Relaxed surfaces of NiMo4C2 (I4/mmm)

Miller indices refer to the conventional cell with roughly a = 3.0 Å, c = 18.0 Å. A slab's termination, or an adsorbate's site, needn't be the most stable one. Unless it was free, the lattice is the bulk crystal's, which may come from another functional.

A (001) slab (4 C, 8 Mo and 2 Ni atoms), relaxed in r2SCAN:
14
Lattice="3.038 0 0 0 3.038 0 0 0 30.7711" pbc="T T F"
C 1.519 1.519 7.271
Mo 0 0 7.552
Mo 1.519 1.519 9.33
Ni 0 0 10.832
Mo 1.519 1.519 12.321
Mo 0 0 14.179
C 1.519 1.519 14.375
C 0 0 16.396
Mo 1.519 1.519 16.592
Mo 0 0 18.45
Ni 1.519 1.519 19.939
Mo 0 0 21.441
Mo 1.519 1.519 23.219
C 0 0 23.5

A (110) slab (10 C, 20 Mo and 5 Ni atoms), relaxed in r2SCAN with the first 7 atoms held:
35
Lattice="4.2964 0 0 -2.1482 9.1043 0 0 0 23.1727" pbc="T T F"
Ni 0 0 11.586
Mo 2.148 1.494 11.586
Mo 0 3.341 11.586
C 2.148 3.543 11.586
C 0 5.561 11.586
Mo 2.148 5.763 11.586
Mo 0 7.61 11.586
C 2.148 3.412 7.083
C 0 5.692 7.083
Ni 0 0 7.275
Mo 0 3.607 7.393
Mo 2.148 5.497 7.393
Mo 2.148 1.425 7.584
Mo 0 7.679 7.584
Mo 0 1.459 9.355
Mo 2.148 3.381 9.439
C 0 3.538 9.403
C 2.148 5.566 9.403
Mo 0 5.723 9.439
Mo 2.148 7.645 9.355
Ni 2.148 0 9.729
Ni 2.148 0 13.443
Mo 2.148 3.381 13.734
Mo 0 5.723 13.734
Mo 0 1.459 13.817
C 0 3.538 13.77
C 2.148 5.566 13.77
Mo 2.148 7.645 13.817
Mo 2.148 1.425 15.589
Mo 0 7.679 15.589
Mo 0 3.607 15.779
Mo 2.148 5.497 15.779
Ni 0 0 15.897
C 2.148 3.412 16.089
C 0 5.692 16.089

A (112) slab (12 C, 24 Mo and 6 Ni atoms), relaxed in r2SCAN with the first 16 atoms held:
42
Lattice="4.2964 0 0 0 9.3543 0 0 0 26.7815" pbc="T T F"
Mo 2.148 6.913 11.128
Ni 0 8.368 11.472
Mo 2.148 0.468 11.815
Mo 0 2.265 12.239
C 2.148 2.462 12.285
C 0 4.426 12.749
Mo 2.148 4.622 12.795
Mo 0 6.42 13.219
Ni 2.148 7.874 13.562
Mo 0 9.329 13.905
Mo 2.148 1.772 14.33
C 0 1.969 14.376
C 2.148 3.932 14.839
Mo 0 4.129 14.886
Mo 2.148 5.927 15.31
Ni 0 7.381 15.653
Ni 0 9.213 7.641
C 2.148 3.366 7.908
Mo 2.148 1.326 8.017
Mo 0 3.446 8.227
C 0 5.49 8.395
Mo 2.148 5.341 8.658
Ni 2.148 8.491 8.964
Mo 0 7.32 9.228
Mo 0 0.907 9.758
Mo 2.148 2.776 10.169
C 0 2.953 10.158
C 2.148 4.92 10.616
Mo 0 5.046 10.726
Mo 2.148 8.849 15.885
Mo 0 1.238 16.406
C 2.148 1.458 16.506
C 0 3.388 16.938
Mo 2.148 3.605 16.944
Mo 0 5.456 17.406
Ni 2.148 7.195 17.767
Mo 0 8.349 17.959
Mo 2.148 1.057 18.466
C 0 0.867 18.735
Mo 0 2.946 18.87
Mo 2.148 5.099 18.99
C 2.148 3.051 19.206
